Relaxed structures: P213 FeSi(110) on Imma MgB7(011)

3 cells of FeSi(110) on 2 of MgB7(011), with [1-10] along [100]; the film is strained by +0.0% and −4.3% in the plane and +1.6% along its normal. The learned potential PET-MAD placed the film on the substrate, for up to three pairs of terminations. DFT then relaxed up to 6 Å on each side of the interface, with the rest of the substrate held and the rest of the film rigid, and the same atoms of each slab alone.

The interface (168 B, 96 Fe, 24 Mg and 96 Si atoms), relaxed in r2SCAN+rVV10:
384
Lattice="5.9545 0 0 0 13.1902 0 0 0 57.6" pbc="T T F"
B 2.128 2.179 7.008
B 3.829 2.177 7.003
B 0.851 8.772 7.003
B 5.105 8.774 7.008
B 1.6 0.401 7.052
B 4.358 0.41 7.054
B 1.381 7.005 7.054
B 4.578 6.996 7.052
Mg 3 4.418 7.151
Mg 0.023 11.013 7.151
B 5.952 5.987 7.293
B 2.975 12.582 7.293
B 0.001 0.289 7.584
B 2.978 6.884 7.584
B 2.978 1.001 7.928
B 0.001 7.596 7.928
B 0.91 2.99 7.978
B 5.045 2.989 7.979
B 2.068 9.584 7.979
B 3.888 9.585 7.978
B 0.002 4.529 8.218
B 2.979 11.124 8.218
B 5.954 1.719 8.801
B 2.977 8.314 8.801
B 1.452 4.094 9.258
B 4.506 4.096 9.261
B 1.529 10.691 9.261
B 4.429 10.69 9.258
B 2.978 4.867 9.394
Mg 1.512 6.505 9.35
Mg 4.441 6.507 9.351
B 0.001 11.462 9.394
Mg 1.464 13.102 9.351
Mg 4.489 13.1 9.35
B 1.466 2.366 9.646
B 4.488 2.367 9.648
B 1.511 8.962 9.648
B 4.444 8.961 9.646
B 2.978 1.473 9.693
B 0.001 8.069 9.693
B 0.001 4.807 10.067
B 2.978 11.402 10.067
B 0.001 1.979 10.642
B 2.978 8.574 10.642
B 0.92 3.521 10.912
B 5.037 3.521 10.914
B 2.059 10.116 10.914
B 3.897 10.116 10.912
B 2.977 5.556 10.995
B 0 6.387 10.954
B 0 12.151 10.995
B 2.977 12.982 10.954
B 0 0.638 11.729
B 2.977 7.233 11.729
Mg 2.977 1.877 11.904
B 1.506 6.164 11.85
B 4.448 6.164 11.85
Mg 0 8.472 11.904
B 1.471 12.759 11.85
B 4.484 12.759 11.85
B 2.05 4.406 12
B 3.904 4.406 12
B 0.927 11.001 12
B 5.027 11.001 12
B 0.927 0.485 13.271
B 5.027 0.485 13.271
B 2.05 7.08 13.271
B 3.904 7.08 13.271
Mg 0 3.014 13.367
B 1.506 5.321 13.421
B 4.448 5.321 13.421
Mg 2.977 9.609 13.367
B 1.471 11.916 13.421
B 4.484 11.916 13.421
B 2.977 4.253 13.542
B 0 10.848 13.542
B 0 5.15 14.279
B 2.977 5.938 14.29
B 2.977 11.745 14.279
B 0 12.534 14.29
B 2.05 1.345 14.378
B 3.904 1.345 14.378
B 0.927 7.94 14.378
B 5.027 7.94 14.378
B 2.977 2.877 14.611
B 0 9.472 14.611
B 2.977 0.075 15.232
B 0 6.67 15.232
B 1.506 2.495 15.617
B 4.448 2.495 15.617
B 1.471 9.09 15.617
B 4.483 9.09 15.617
B 0 3.369 15.662
B 2.977 9.964 15.662
Mg 1.489 4.928 15.831
Mg 4.466 4.928 15.831
Mg 1.489 11.523 15.831
Mg 4.466 11.523 15.831
B 1.506 0.765 16.045
B 4.448 0.765 16.045
B 2.977 6.487 15.999
B 1.471 7.36 16.045
B 4.483 7.36 16.045
B 0 13.082 15.999
B 2.977 3.185 16.429
B 0 9.78 16.429
B 2.977 0.383 17.05
B 0 6.978 17.05
B 2.05 1.915 17.283
B 3.904 1.915 17.283
B 0.927 8.51 17.283
B 5.027 8.51 17.283
B 0 3.917 17.371
B 2.977 4.706 17.383
B 2.977 10.512 17.371
B 0 11.301 17.383
B 0 5.603 18.119
B 2.977 12.198 18.119
B 1.471 4.534 18.241
B 4.483 4.534 18.241
B 1.506 11.129 18.241
B 4.448 11.129 18.241
Mg 0 0.247 18.294
Mg 2.977 6.842 18.294
B 0.927 2.775 18.391
B 5.027 2.775 18.391
B 2.05 9.371 18.391
B 3.904 9.371 18.391
B 0.927 5.45 19.661
B 5.027 5.45 19.661
B 2.05 12.045 19.661
B 3.904 12.045 19.661
Mg 2.977 1.383 19.758
B 1.471 3.691 19.811
B 4.484 3.691 19.811
Mg 0 7.979 19.758
B 1.506 10.286 19.811
B 4.448 10.286 19.811
B 0 2.623 19.933
B 2.977 9.218 19.933
B 2.977 10.871 20.642
B 2.982 3.526 20.671
B 0.005 4.306 20.685
B 5.952 10.101 20.706
B 0.914 12.911 20.738
B 5.025 12.922 20.727
B 2.049 6.329 20.812
B 3.911 6.346 20.773
B 5.941 1.256 20.964
B 2.982 7.871 21.046
B 2.999 5.054 21.624
B 5.944 11.634 21.602
B 1.445 0.882 21.968
B 4.475 0.89 21.97
B 2.971 1.745 22.043
B 4.473 7.482 22.033
B 1.518 7.47 22.103
B 0.009 8.36 22.14
Mg 1.491 3.305 22.218
B 2.964 11.57 22.203
Mg 4.445 3.328 22.261
Mg 1.522 9.914 22.292
B 0.019 4.873 22.397
B 4.489 5.74 22.407
Mg 4.465 9.945 22.363
B 1.425 12.349 22.402
B 4.494 12.362 22.361
B 1.542 5.719 22.493
B 5.935 1.557 22.774
B 3.009 8.133 22.901
B 3.08 5.312 23.442
B 5.888 11.965 23.437
B 0.887 0.321 23.613
B 5.002 0.301 23.639
B 2.169 6.845 23.708
B 4.003 6.852 23.668
B 2.996 2.257 23.815
B 0.012 3.03 23.781
B 5.939 8.928 23.914
B 2.954 9.559 24.01
Mg 3.092 12.08 24.278
B 4.469 2.757 24.638
B 1.564 3.017 24.556
B 3.056 3.944 24.552
B 5.83 10.6 24.573
B 1.993 1.109 24.688
B 1.382 9.654 24.704
Mg 5.819 5.091 24.809
B 5.131 7.661 24.821
B 3.864 1.026 24.86
B 4.46 9.442 24.891
B 0.946 7.941 25.038
Si 2.055 6.553 25.902
Si 1.342 11.235 26.06
Si 1.2 2.131 26.256
Fe 2.296 9.034 26.372
Fe 2.387 0.114 26.482
Si 4.046 3.471 26.517
Fe 2.083 4.437 26.47
Si 4.119 7.835 26.581
Si 4.216 12.182 26.704
Fe 4.656 1.308 27.053
Fe 0.274 7.757 27.112
Fe 4.671 10.026 27.068
Fe 4.463 5.634 27.231
Fe 0.081 3.469 27.574
Fe 0.227 12.264 27.585
Si 0.611 5.575 27.988
Si 0.727 9.865 28.045
Fe 2.471 2.398 28.129
Fe 2.454 6.843 28.108
Fe 2.53 11.205 28.109
Si 0.659 1.13 28.252
Si 3.149 9.116 28.618
Si 3.139 0.309 28.652
Si 3.038 4.674 28.654
Si 4.595 2.487 29.091
Si 4.615 6.894 29.077
Si 4.672 11.281 29.079
Si 1.081 7.712 29.64
Fe 5.276 9.016 29.623
Fe 5.23 0.256 29.739
Si 1.052 3.322 29.684
Fe 5.235 4.668 29.701
Si 1.08 12.088 29.678
Fe 1.626 1.218 30.398
Fe 1.614 5.627 30.368
Fe 1.633 9.996 30.363
Fe 3.108 3.434 30.548
Fe 3.127 7.83 30.523
Fe 3.123 12.207 30.539
Si 3.659 5.533 31.247
Fe 5.437 6.845 31.237
Si 3.666 9.909 31.244
Fe 5.436 11.213 31.243
Si 3.662 1.122 31.263
Fe 5.429 2.445 31.253
Si 0.129 0.315 31.817
Si 0.129 4.712 31.817
Si 0.129 9.108 31.817
Si 1.633 2.514 32.233
Si 1.633 6.91 32.233
Si 1.633 11.307 32.233
Fe 2.286 0.239 32.822
Si 4.055 3.316 32.801
Fe 2.286 4.636 32.822
Si 4.055 7.713 32.801
Fe 2.286 9.032 32.822
Si 4.055 12.11 32.801
Fe 4.605 1.227 33.527
Fe 4.605 5.624 33.527
Fe 4.605 10.021 33.527
Fe 0.14 3.426 33.685
Fe 0.14 7.823 33.685
Fe 0.14 12.219 33.685
Si 0.689 1.124 34.409
Fe 2.458 2.437 34.386
Si 0.689 5.521 34.409
Fe 2.458 6.834 34.386
Si 0.689 9.918 34.409
Fe 2.458 11.23 34.386
Si 3.106 0.315 34.976
Si 3.106 4.712 34.976
Si 3.106 9.108 34.976
Si 4.61 2.514 35.392
Si 4.61 6.91 35.392
Si 4.61 11.307 35.392
Fe 5.263 0.239 35.982
Si 1.078 3.316 35.961
Fe 5.263 4.636 35.982
Si 1.078 7.713 35.961
Fe 5.263 9.032 35.982
Si 1.078 12.11 35.961
Fe 1.628 1.227 36.686
Fe 1.628 5.624 36.686
Fe 1.628 10.021 36.686
Fe 3.118 3.426 36.844
Fe 3.118 7.823 36.844
Fe 3.118 12.219 36.844
Fe 5.435 2.437 37.546
Fe 5.435 6.834 37.546
Fe 5.435 11.23 37.546
Si 3.667 1.124 37.568
Si 3.667 5.521 37.568
Si 3.667 9.918 37.568
Si 0.129 0.315 38.136
Si 0.129 4.712 38.136
Si 0.129 9.108 38.136
Si 1.633 2.514 38.552
Si 1.633 6.91 38.552
Si 1.633 11.307 38.552
Fe 2.286 0.239 39.141
Si 4.055 3.316 39.12
Fe 2.286 4.636 39.141
Si 4.055 7.713 39.12
Fe 2.286 9.032 39.141
Si 4.055 12.11 39.12
Fe 4.605 1.227 39.845
Fe 4.605 5.624 39.845
Fe 4.605 10.021 39.845
Fe 0.14 3.426 40.004
Fe 0.14 7.823 40.004
Fe 0.14 12.219 40.004
Si 0.689 1.124 40.727
Fe 2.458 2.437 40.705
Si 0.689 5.521 40.727
Fe 2.458 6.834 40.705
Si 0.689 9.918 40.727
Fe 2.458 11.23 40.705
Si 3.106 0.315 41.295
Si 3.106 4.712 41.295
Si 3.106 9.108 41.295
Si 4.61 2.514 41.711
Si 4.61 6.91 41.711
Si 4.61 11.307 41.711
Fe 5.263 0.239 42.3
Si 1.078 3.316 42.279
Fe 5.263 4.636 42.3
Si 1.078 7.713 42.279
Fe 5.263 9.032 42.3
Si 1.078 12.11 42.279
Fe 1.628 1.227 43.005
Fe 1.628 5.624 43.005
Fe 1.628 10.021 43.005
Fe 3.118 3.426 43.163
Fe 3.118 7.823 43.163
Fe 3.118 12.219 43.163
Si 3.667 1.124 43.886
Fe 5.435 2.437 43.864
Si 3.667 5.521 43.886
Fe 5.435 6.834 43.864
Si 3.667 9.918 43.886
Fe 5.435 11.23 43.864
Si 0.129 0.315 44.454
Si 0.129 4.712 44.454
Si 0.129 9.108 44.454
Si 1.633 2.514 44.87
Si 1.633 6.91 44.87
Si 1.633 11.307 44.87
Si 4.051 3.321 45.43
Si 4.051 7.718 45.43
Si 4.051 12.114 45.43
Fe 2.28 0.244 45.454
Fe 2.28 4.64 45.454
Fe 2.28 9.037 45.454
Fe 4.594 1.221 46.136
Fe 4.594 5.618 46.136
Fe 4.594 10.014 46.136
Fe 0.143 3.42 46.308
Fe 0.143 7.817 46.308
Fe 0.143 12.213 46.308
Si 0.699 1.124 47.022
Fe 2.458 2.456 47.012
Si 0.699 5.521 47.022
Fe 2.458 6.853 47.012
Si 0.699 9.917 47.022
Fe 2.458 11.25 47.012
Si 3.081 0.311 47.612
Si 3.081 4.708 47.612
Si 3.081 9.105 47.612
Si 4.63 2.503 47.985
Si 4.63 6.9 47.985
Si 4.63 11.296 47.985
Fe 5.235 0.228 48.518
Fe 5.235 4.624 48.518
Fe 5.235 9.021 48.518
Si 1.11 3.341 48.684
Si 1.11 7.738 48.684
Si 1.11 12.135 48.684
Fe 1.591 1.2 49.251
Fe 1.591 5.597 49.251
Fe 1.591 9.994 49.251
Fe 3.187 3.392 49.455
Fe 3.187 7.788 49.455
Fe 3.187 12.185 49.455
Si 3.654 1.173 50.116
Fe 5.48 2.46 50.097
Si 3.654 5.57 50.116
Fe 5.48 6.857 50.097
Si 3.654 9.966 50.116
Fe 5.48 11.253 50.097
Si 0.024 0.252 50.678
Si 0.024 4.648 50.678
Si 0.024 9.045 50.678

The strained slab of P213 FeSi(110) alone (96 Fe and 96 Si atoms), relaxed in r2SCAN+rVV10:
192
Lattice="5.9545 0 0 0 13.1902 0 0 0 38.4" pbc="T T F"
Si 1.844 2.522 6.82
Si 1.844 6.918 6.82
Si 1.844 11.315 6.82
Fe 2.22 0.342 7.444
Si 4.081 3.491 7.408
Fe 2.22 4.739 7.444
Si 4.081 7.888 7.408
Fe 2.22 9.136 7.444
Si 4.081 12.285 7.408
Fe 4.535 1.317 8.083
Fe 4.535 5.714 8.083
Fe 4.535 10.111 8.083
Fe 0.189 3.52 8.278
Fe 0.189 7.916 8.278
Fe 0.189 12.313 8.278
Si 0.648 1.28 8.872
Si 0.648 5.676 8.872
Si 0.648 10.073 8.872
Fe 2.47 2.539 9.032
Fe 2.47 6.936 9.032
Fe 2.47 11.332 9.032
Si 3.08 0.413 9.552
Si 3.08 4.81 9.552
Si 3.08 9.206 9.552
Si 4.62 2.622 9.928
Si 4.62 7.019 9.928
Si 4.62 11.415 9.928
Fe 5.256 0.359 10.524
Si 1.058 3.424 10.524
Fe 5.256 4.755 10.524
Si 1.058 7.82 10.524
Fe 5.256 9.152 10.524
Si 1.058 12.217 10.524
Fe 1.614 1.326 11.241
Fe 1.614 5.723 11.241
Fe 1.614 10.12 11.241
Fe 3.118 3.528 11.414
Fe 3.118 7.925 11.414
Fe 3.118 12.321 11.414
Si 3.659 1.23 12.107
Fe 5.43 2.545 12.1
Si 3.659 5.627 12.107
Fe 5.43 6.942 12.1
Si 3.659 10.024 12.107
Fe 5.43 11.338 12.1
Si 0.124 0.421 12.676
Si 0.124 4.818 12.676
Si 0.124 9.214 12.676
Si 1.628 2.62 13.092
Si 1.628 7.016 13.092
Si 1.628 11.413 13.092
Fe 2.281 0.345 13.682
Si 4.05 3.422 13.661
Fe 2.281 4.742 13.682
Si 4.05 7.819 13.661
Fe 2.281 9.138 13.682
Si 4.05 12.216 13.661
Fe 4.6 1.333 14.386
Fe 4.6 5.73 14.386
Fe 4.6 10.127 14.386
Fe 0.135 3.532 14.544
Fe 0.135 7.929 14.544
Fe 0.135 12.325 14.544
Fe 2.453 2.543 15.246
Fe 2.453 6.94 15.246
Fe 2.453 11.336 15.246
Si 0.684 1.23 15.268
Si 0.684 5.627 15.268
Si 0.684 10.024 15.268
Si 3.101 0.421 15.836
Si 3.101 4.818 15.836
Si 3.101 9.214 15.836
Si 4.605 2.62 16.252
Si 4.605 7.016 16.252
Si 4.605 11.413 16.252
Fe 5.258 0.345 16.841
Si 1.073 3.422 16.82
Fe 5.258 4.742 16.841
Si 1.073 7.819 16.82
Fe 5.258 9.138 16.841
Si 1.073 12.216 16.82
Fe 1.623 1.333 17.546
Fe 1.623 5.73 17.546
Fe 1.623 10.127 17.546
Fe 3.113 3.532 17.704
Fe 3.113 7.929 17.704
Fe 3.113 12.325 17.704
Si 3.662 1.23 18.427
Fe 5.43 2.543 18.405
Si 3.662 5.627 18.427
Fe 5.43 6.94 18.405
Si 3.662 10.024 18.427
Fe 5.43 11.336 18.405
Si 0.124 0.421 18.995
Si 0.124 4.818 18.995
Si 0.124 9.214 18.995
Si 1.628 2.62 19.411
Si 1.628 7.016 19.411
Si 1.628 11.413 19.411
Fe 2.281 0.345 20
Si 4.05 3.422 19.979
Fe 2.281 4.742 20
Si 4.05 7.819 19.979
Fe 2.281 9.138 20
Si 4.05 12.216 19.979
Fe 4.6 1.333 20.705
Fe 4.6 5.73 20.705
Fe 4.6 10.127 20.705
Fe 0.135 3.532 20.863
Fe 0.135 7.929 20.863
Fe 0.135 12.325 20.863
Si 0.684 1.23 21.587
Fe 2.453 2.543 21.564
Si 0.684 5.627 21.587
Fe 2.453 6.94 21.564
Si 0.684 10.024 21.587
Fe 2.453 11.336 21.564
Si 3.101 0.421 22.154
Si 3.101 4.818 22.154
Si 3.101 9.214 22.154
Si 4.605 2.62 22.57
Si 4.605 7.016 22.57
Si 4.605 11.413 22.57
Si 1.073 3.422 23.138
Si 1.073 7.819 23.138
Si 1.073 12.216 23.138
Fe 5.258 0.345 23.159
Fe 5.258 4.742 23.159
Fe 5.258 9.138 23.159
Fe 1.623 1.333 23.864
Fe 1.623 5.73 23.864
Fe 1.623 10.127 23.864
Fe 3.113 3.532 24.022
Fe 3.113 7.929 24.022
Fe 3.113 12.325 24.022
Si 3.662 1.23 24.746
Fe 5.43 2.543 24.723
Si 3.662 5.627 24.746
Fe 5.43 6.94 24.723
Si 3.662 10.024 24.746
Fe 5.43 11.336 24.723
Si 0.124 0.421 25.313
Si 0.124 4.818 25.313
Si 0.124 9.214 25.313
Si 1.628 2.62 25.729
Si 1.628 7.016 25.729
Si 1.628 11.413 25.729
Fe 2.275 0.35 26.313
Si 4.046 3.427 26.289
Fe 2.275 4.746 26.313
Si 4.046 7.824 26.289
Fe 2.275 9.143 26.313
Si 4.046 12.22 26.289
Fe 4.589 1.327 26.995
Fe 4.589 5.724 26.995
Fe 4.589 10.12 26.995
Fe 0.138 3.526 27.168
Fe 0.138 7.923 27.168
Fe 0.138 12.319 27.168
Si 0.694 1.23 27.881
Fe 2.453 2.562 27.871
Si 0.694 5.626 27.881
Fe 2.453 6.959 27.871
Si 0.694 10.023 27.881
Fe 2.453 11.356 27.871
Si 3.076 0.417 28.471
Si 3.076 4.814 28.471
Si 3.076 9.211 28.471
Si 4.625 2.609 28.844
Si 4.625 7.006 28.844
Si 4.625 11.402 28.844
Fe 5.23 0.333 29.377
Fe 5.23 4.73 29.377
Fe 5.23 9.127 29.377
Si 1.105 3.447 29.543
Si 1.105 7.844 29.543
Si 1.105 12.241 29.543
Fe 1.586 1.306 30.11
Fe 1.586 5.703 30.11
Fe 1.586 10.1 30.11
Fe 3.182 3.498 30.314
Fe 3.182 7.894 30.314
Fe 3.182 12.291 30.314
Si 3.648 1.279 30.975
Fe 5.475 2.566 30.956
Si 3.648 5.676 30.975
Fe 5.475 6.962 30.956
Si 3.648 10.072 30.975
Fe 5.475 11.359 30.956
Si 0.019 0.357 31.537
Si 0.019 4.754 31.537
Si 0.019 9.151 31.537
